Relaxed structures from a DFT study of these cases:
- O in place of one Si atom in the top plane of the Si-terminated tetragonal MoSi2(112) surface
- O in place of one Si atom 0.5 Å below the Si-terminated tetragonal MoSi2(112) surface
- O in place of one Si atom 2.5 Å below the Si-terminated tetragonal MoSi2(112) surface
- O in place of one Si atom 4.4 Å below the Si-terminated tetragonal MoSi2(112) surface

They can include metastable forms, forms that only their symmetry keeps from distorting, and reference structures, such as a clean host or a free molecule. Many lattices were held, and may come from another functional. Learned potentials proposed many of the starting structures, and made any amorphous part.

A slab (20 Mo, 1 O and 47 Si atoms), relaxed in rev-vdW-DF2 with the first 20 atoms held:
68
Lattice="9.0932 0 0 -4.5466 9.0856 0 0 0 24" pbc="T T F"
Si 2.273 3.452 5.5
Si 6.82 3.452 5.5
Si -2.273 7.995 5.5
Si 2.273 7.995 5.5
Si 0 2.289 6.172
Si 4.546 2.289 6.172
Si 0 6.832 6.172
Si 4.546 6.832 6.172
Mo 2.273 1.168 6.82
Mo 6.82 1.168 6.82
Mo -2.273 5.711 6.82
Mo 2.273 5.711 6.82
Si 0 0.047 7.468
Si 4.546 0.047 7.468
Si 0 4.59 7.468
Si 4.546 4.59 7.468
Si 2.273 3.426 8.141
Si 6.82 3.426 8.141
Si -2.273 7.969 8.141
Si 2.273 7.969 8.141
Mo 0.003 2.295 8.793
Mo 4.545 2.296 8.792
Mo -0.001 6.834 8.792
Mo 4.548 6.834 8.792
Si 2.274 1.163 9.402
Si 6.819 1.161 9.402
Si -2.273 5.701 9.401
Si 2.273 5.699 9.406
Si 0 0.007 10.092
Si 4.55 0.009 10.095
Si 0.003 4.547 10.106
Si 4.546 4.545 10.107
Mo 6.818 3.42 10.742
Mo -2.268 7.967 10.742
Mo 2.27 7.957 10.737
Mo 2.275 3.418 10.771
Si 0.001 2.305 11.44
Si 4.538 2.307 11.442
Si 0.003 6.84 11.431
Si 4.548 6.835 11.422
Si 2.268 1.136 12.066
Si 6.826 1.132 12.062
Si -2.269 5.685 12.072
Si 2.266 5.665 12.084
Mo 4.557 0.019 12.701
Mo -0.004 4.564 12.723
Mo 4.551 4.573 12.733
Mo 4.536 9.084 12.69
Si 6.801 3.386 13.294
Si 2.28 7.921 13.29
Si -2.263 7.951 13.311
Si 2.26 3.383 13.414
Si 4.577 6.845 14.145
Si 4.518 2.245 14.198
Si 0.046 2.293 14.193
Si 0.015 6.805 14.168
Mo 2.263 1.045 14.578
Mo 6.82 1.1 14.605
Mo -2.241 5.667 14.614
Mo 2.3 5.651 14.675
Si 4.518 0.002 15.292
Si 9.066 0.017 15.283
Si 4.783 4.43 15.325
Si 0.095 4.587 15.392
Si 7.181 3.306 15.735
Si -2.321 7.876 15.801
Si 2.156 7.904 15.757
O 3.432 4.791 16.172

A slab (20 Mo, 1 O and 47 Si atoms), relaxed in rev-vdW-DF2 with the first 20 atoms held:
68
Lattice="9.0932 0 0 -4.5466 9.0856 0 0 0 24" pbc="T T F"
Si 2.273 3.452 5.5
Si 6.82 3.452 5.5
Si -2.273 7.995 5.5
Si 2.273 7.995 5.5
Si 0 2.289 6.172
Si 4.546 2.289 6.172
Si 0 6.832 6.172
Si 4.546 6.832 6.172
Mo 2.273 1.168 6.82
Mo 6.82 1.168 6.82
Mo -2.273 5.711 6.82
Mo 2.273 5.711 6.82
Si 0 0.047 7.468
Si 4.546 0.047 7.468
Si 0 4.59 7.468
Si 4.546 4.59 7.468
Si 2.273 3.426 8.141
Si 6.82 3.426 8.141
Si -2.273 7.969 8.141
Si 2.273 7.969 8.141
Mo 0.001 2.295 8.789
Mo 4.546 2.295 8.787
Mo -0.002 6.833 8.781
Mo 4.55 6.833 8.784
Si 2.274 1.163 9.406
Si 6.82 1.161 9.404
Si -2.274 5.702 9.406
Si 2.275 5.7 9.404
Si -0.002 0.004 10.09
Si 4.546 0.01 10.095
Si 4.545 4.549 10.11
Si 0.003 4.551 10.112
Mo 6.817 3.416 10.749
Mo -2.269 7.972 10.735
Mo 2.268 7.966 10.72
Mo 2.276 3.417 10.763
Si 0.009 2.297 11.437
Si 4.544 2.314 11.438
Si 0.005 6.84 11.416
Si 4.548 6.843 11.435
Si 2.26 1.146 12.08
Si 6.821 1.134 12.073
Si -2.277 5.683 12.081
Si 2.283 5.669 12.069
Mo 4.539 0.022 12.701
Mo -0.004 4.572 12.686
Mo 4.56 4.563 12.717
Mo 4.533 9.066 12.68
Si 6.938 3.38 13.309
Si 2.284 7.927 13.282
Si -2.288 7.956 13.304
Si 2.217 3.399 13.428
Si -0.042 6.856 14.088
Si 4.481 2.276 14.154
Si 4.549 6.813 14.176
Si 0.006 2.308 14.345
Mo 2.257 1.06 14.601
Mo 6.8 1.083 14.611
Mo -2.253 5.649 14.643
Mo 2.249 5.707 14.602
Si 4.478 0.038 15.294
Si 4.468 9.078 15.264
Si 4.357 4.609 15.371
Si 0.069 4.738 15.444
Si 6.334 3.311 15.66
Si 2.036 7.868 15.741
Si -2.49 7.84 15.781
O 0.227 3.104 15.877

A slab (20 Mo, 1 O and 47 Si atoms), relaxed in rev-vdW-DF2 with the first 20 atoms held:
68
Lattice="9.0932 0 0 -4.5466 9.0856 0 0 0 24" pbc="T T F"
Si 2.273 3.452 5.5
Si 6.82 3.452 5.5
Si -2.273 7.995 5.5
Si 2.273 7.995 5.5
Si 0 2.289 6.172
Si 4.546 2.289 6.172
Si 0 6.832 6.172
Si 4.546 6.832 6.172
Mo 2.273 1.168 6.82
Mo 6.82 1.168 6.82
Mo -2.273 5.711 6.82
Mo 2.273 5.711 6.82
Si 0 0.047 7.468
Si 4.546 0.047 7.468
Si 0 4.59 7.468
Si 4.546 4.59 7.468
Si 2.273 3.426 8.141
Si 6.82 3.426 8.141
Si -2.273 7.969 8.141
Si 2.273 7.969 8.141
Mo 0 2.294 8.782
Mo 4.547 2.292 8.793
Mo 0 6.835 8.791
Mo 4.547 6.833 8.785
Si 2.276 1.157 9.402
Si 6.817 1.157 9.402
Si -2.271 5.701 9.405
Si 2.271 5.702 9.405
Si 4.547 0.004 10.109
Si 4.547 4.546 10.099
Si 0.001 4.564 10.132
Si -4.545 9.082 10.091
Mo 2.269 3.416 10.744
Mo 6.824 3.416 10.744
Mo -2.273 7.966 10.739
Mo 2.274 7.965 10.74
Si -0.001 2.295 11.376
Si 4.547 6.819 11.418
Si 4.546 2.308 11.452
Si -0.001 6.846 11.464
Si 2.283 1.141 12.079
Si 6.812 1.141 12.079
Si -2.262 5.684 12.078
Si 2.262 5.684 12.078
Mo 4.547 0.016 12.731
Mo -0.001 4.546 12.715
Mo 4.546 4.561 12.684
Mo 4.548 9.08 12.688
Si 2.339 3.414 13.326
Si 6.75 3.414 13.325
Si -2.257 7.946 13.313
Si 2.258 7.948 13.313
Si 0.004 2.179 13.907
Si 0.001 6.714 14.21
Si 4.546 6.826 14.209
Si 4.548 2.355 14.356
Mo 2.236 1.131 14.622
Mo 6.865 1.134 14.62
Mo -2.322 5.66 14.623
Mo 2.325 5.66 14.621
Si 0.002 0.033 15.307
Si 4.551 0.063 15.29
Si 4.547 4.626 15.352
Si 1.496 3.448 15.685
Si -1.466 3.461 15.675
Si -2.307 7.868 15.754
Si 2.303 7.87 15.75
O 0.013 3.578 16.51

A slab (20 Mo, 1 O and 47 Si atoms), relaxed in rev-vdW-DF2 with the first 20 atoms held:
68
Lattice="9.0932 0 0 -4.5466 9.0856 0 0 0 24" pbc="T T F"
Si 2.273 3.452 5.5
Si 6.82 3.452 5.5
Si -2.273 7.995 5.5
Si 2.273 7.995 5.5
Si 0 2.289 6.172
Si 4.546 2.289 6.172
Si 0 6.832 6.172
Si 4.546 6.832 6.172
Mo 2.273 1.168 6.82
Mo 6.82 1.168 6.82
Mo -2.273 5.711 6.82
Mo 2.273 5.711 6.82
Si 0 0.047 7.468
Si 4.546 0.047 7.468
Si 0 4.59 7.468
Si 4.546 4.59 7.468
Si 2.273 3.426 8.141
Si 6.82 3.426 8.141
Si -2.273 7.969 8.141
Si 2.273 7.969 8.141
Mo -0.001 2.296 8.792
Mo 4.548 2.294 8.797
Mo 0.001 6.835 8.8
Mo 4.549 6.835 8.794
Si 2.273 1.157 9.403
Si 6.821 1.159 9.4
Si -2.274 5.706 9.402
Si 2.275 5.703 9.402
Si 0.005 0.004 10.1
Si 4.547 0.004 10.112
Si 4.545 4.55 10.093
Si 0.002 4.55 10.109
Mo 2.265 3.42 10.749
Mo 2.277 7.964 10.738
Mo 6.832 3.429 10.755
Mo -2.271 7.966 10.761
Si 0.003 2.295 11.42
Si 4.538 2.289 11.422
Si -0.017 6.841 11.412
Si 4.55 6.845 11.428
Si 2.284 1.127 12.086
Si 6.822 1.145 12.067
Si -2.285 5.697 12.069
Si 2.275 5.684 12.063
Mo 0.006 0.025 12.71
Mo 4.532 4.537 12.688
Mo 0.003 4.576 12.771
Mo 0.017 9.079 12.751
Si 2.255 3.39 13.317
Si 6.79 3.425 13.303
Si 2.293 7.959 13.289
Si -2.26 7.96 13.431
Si 0.03 2.232 14.084
Si 4.604 2.326 14.129
Si 4.607 6.836 14.144
Si 0.086 6.862 14.123
Mo 6.846 1.134 14.614
Mo 2.287 1.155 14.642
Mo -2.279 5.637 14.571
Mo 2.353 5.653 14.595
Si 4.662 4.62 15.314
Si 0.138 0.038 15.36
Si 4.556 0.276 15.399
Si 0.15 4.705 15.451
Si 7.26 3.32 15.736
O -0.653 6.325 15.716
Si 2.624 7.879 15.697
Si 2.666 3.329 15.755

A slab (20 Mo, 1 O and 47 Si atoms), relaxed in rev-vdW-DF2 with the first 20 atoms held:
68
Lattice="9.0932 0 0 -4.5466 9.0856 0 0 0 24" pbc="T T F"
Si 2.273 3.452 5.5
Si 6.82 3.452 5.5
Si -2.273 7.995 5.5
Si 2.273 7.995 5.5
Si 0 2.289 6.172
Si 4.546 2.289 6.172
Si 0 6.832 6.172
Si 4.546 6.832 6.172
Mo 2.273 1.168 6.82
Mo 6.82 1.168 6.82
Mo -2.273 5.711 6.82
Mo 2.273 5.711 6.82
Si 0 0.047 7.468
Si 4.546 0.047 7.468
Si 0 4.59 7.468
Si 4.546 4.59 7.468
Si 2.273 3.426 8.141
Si 6.82 3.426 8.141
Si -2.273 7.969 8.141
Si 2.273 7.969 8.141
Mo -0.001 2.286 8.81
Mo 4.547 2.286 8.81
Mo -0.011 6.841 8.811
Mo 4.558 6.841 8.811
Si 2.273 1.162 9.4
Si 6.819 1.158 9.401
Si -2.273 5.714 9.419
Si 2.273 5.706 9.399
Si -0.001 0.001 10.094
Si 4.548 0.001 10.092
Si -0.003 4.548 10.102
Si 4.549 4.549 10.103
Mo 2.272 3.442 10.733
Mo 6.819 3.414 10.758
Mo -2.273 7.97 10.826
Mo 2.271 7.965 10.767
Si -0.009 2.29 11.43
Si 4.555 2.289 11.431
Si 0.005 6.811 11.439
Si 4.546 6.811 11.438
Si 2.271 1.226 12.047
Si 6.819 1.119 12.07
Si -2.272 5.669 12.115
Si 2.271 5.672 12.08
Mo 0.006 4.535 12.714
Mo 4.538 4.538 12.713
Mo -4.468 9.053 12.716
Mo -0.093 9.051 12.716
O -2.259 8.247 12.953
Si 2.274 3.408 13.307
Si 6.82 3.359 13.306
Si 2.29 7.926 13.31
Si -0.003 2.278 14.228
Si 4.532 2.283 14.232
Si -0.058 6.787 14.207
Si 4.552 6.778 14.21
Mo 2.274 1.12 14.606
Mo 6.816 1.077 14.593
Mo 2.266 5.636 14.641
Mo -2.279 5.522 14.678
Si 4.473 0.009 15.325
Si 9.068 0.007 15.331
Si -0.016 4.511 15.312
Si 4.5 4.511 15.313
Si -2.439 7.809 15.456
Si 2.156 3.301 15.798
Si 6.696 3.277 15.812
Si 2.031 7.848 15.776

A slab (20 Mo, 1 O and 47 Si atoms), relaxed in rev-vdW-DF2 with the first 20 atoms held:
68
Lattice="9.0932 0 0 -4.5466 9.0856 0 0 0 24" pbc="T T F"
Si 2.273 3.452 5.5
Si 6.82 3.452 5.5
Si -2.273 7.995 5.5
Si 2.273 7.995 5.5
Si 0 2.289 6.172
Si 4.546 2.289 6.172
Si 0 6.832 6.172
Si 4.546 6.832 6.172
Mo 2.273 1.168 6.82
Mo 6.82 1.168 6.82
Mo -2.273 5.711 6.82
Mo 2.273 5.711 6.82
Si 0 0.047 7.468
Si 4.546 0.047 7.468
Si 0 4.59 7.468
Si 4.546 4.59 7.468
Si 2.273 3.426 8.141
Si 6.82 3.426 8.141
Si -2.273 7.969 8.141
Si 2.273 7.969 8.141
Mo 0.001 2.298 8.711
Mo 4.548 2.283 8.766
Mo 0 6.829 8.782
Mo 4.547 6.853 8.782
Si 2.234 1.183 9.431
Si 6.86 1.183 9.431
Si -2.261 5.696 9.402
Si 2.263 5.696 9.402
Si 4.55 0.004 10.087
Si 0.002 0.09 10.142
Si 0 4.408 10.135
Si 4.547 4.556 10.093
Mo 2.347 3.445 10.716
Mo 6.748 3.446 10.715
Mo -2.271 7.961 10.738
Mo 2.273 7.96 10.738
Si 4.547 2.279 11.417
Si 0.002 6.802 11.395
Si 4.55 6.877 11.419
Si 2.282 1.138 12.072
Si 6.821 1.143 12.074
Si -2.265 5.676 12.06
Si 2.265 5.676 12.056
Mo 0.001 4.536 12.672
Mo 4.548 4.544 12.731
Mo 0 9.079 12.713
Mo 0 0.05 12.759
O 0.003 2.361 13.101
Si 2.3 3.362 13.236
Si 6.792 3.361 13.24
Si -2.259 7.93 13.295
Si 2.279 7.93 13.295
Si -0.015 6.781 14.086
Si 4.532 6.8 14.11
Si 4.546 2.277 14.212
Mo -2.272 5.612 14.637
Mo 2.28 5.606 14.629
Mo 2.309 1.051 14.694
Mo 6.777 1.061 14.69
Si 0.001 2.241 14.795
Si 0.002 4.608 15.328
Si 4.547 4.579 15.327
Si 4.458 8.986 15.344
Si -0.048 9.053 15.319
Si 2.359 3.286 15.73
Si 6.749 3.294 15.742
Si -2.517 7.804 15.781
Si 1.985 7.787 15.775

A slab (20 Mo, 1 O and 47 Si atoms), relaxed in rev-vdW-DF2 with the first 20 atoms held:
68
Lattice="9.0932 0 0 -4.5466 9.0856 0 0 0 24" pbc="T T F"
Si 2.273 3.452 5.5
Si 6.82 3.452 5.5
Si -2.273 7.995 5.5
Si 2.273 7.995 5.5
Si 0 2.289 6.172
Si 4.546 2.289 6.172
Si 0 6.832 6.172
Si 4.546 6.832 6.172
Mo 2.273 1.168 6.82
Mo 6.82 1.168 6.82
Mo -2.273 5.711 6.82
Mo 2.273 5.711 6.82
Si 0 0.047 7.468
Si 4.546 0.047 7.468
Si 0 4.59 7.468
Si 4.546 4.59 7.468
Si 2.273 3.426 8.141
Si 6.82 3.426 8.141
Si -2.273 7.969 8.141
Si 2.273 7.969 8.141
Mo -0.003 2.295 8.722
Mo 4.558 2.292 8.796
Mo -0.005 6.825 8.789
Mo 4.538 6.849 8.79
Si 2.232 1.178 9.425
Si 6.862 1.182 9.437
Si -2.281 5.701 9.39
Si 2.27 5.691 9.393
Si 4.528 0.001 10.088
Si 0.044 4.459 10.056
Si 4.529 4.544 10.1
Si -0.003 0.088 10.162
Mo 2.31 3.428 10.728
Mo 6.799 3.448 10.716
Mo -2.293 7.943 10.746
Mo 2.26 7.956 10.747
Si 4.518 2.265 11.442
Si -0.022 6.835 11.392
Si 4.521 6.846 11.415
Si 2.261 5.666 12.043
Si 6.739 1.023 12.083
Si 2.159 1.133 12.065
Si -2.341 5.684 12.072
O -1.078 2.914 12.402
Mo -0.004 4.638 12.64
Mo 4.532 4.5 12.728
Mo -0.074 9.062 12.736
Mo 4.502 9.027 12.794
Si 2.123 3.347 13.259
Si -2.315 7.914 13.315
Si 2.228 7.892 13.323
Si 6.651 3.314 13.456
Si -0.063 6.792 14.128
Si 4.496 6.776 14.108
Si 4.48 2.215 14.185
Mo -2.297 5.571 14.632
Mo 2.222 5.591 14.606
Mo 2.221 1.042 14.664
Mo 6.758 1.042 14.663
Si -0.005 2.115 14.712
Si 0.001 4.524 15.252
Si 4.556 4.566 15.328
Si -0.098 9.04 15.347
Si 4.438 8.91 15.424
Si 2.556 3.265 15.726
Si -2.481 7.775 15.816
Si 1.951 7.758 15.81
Si 7.024 3.257 15.891
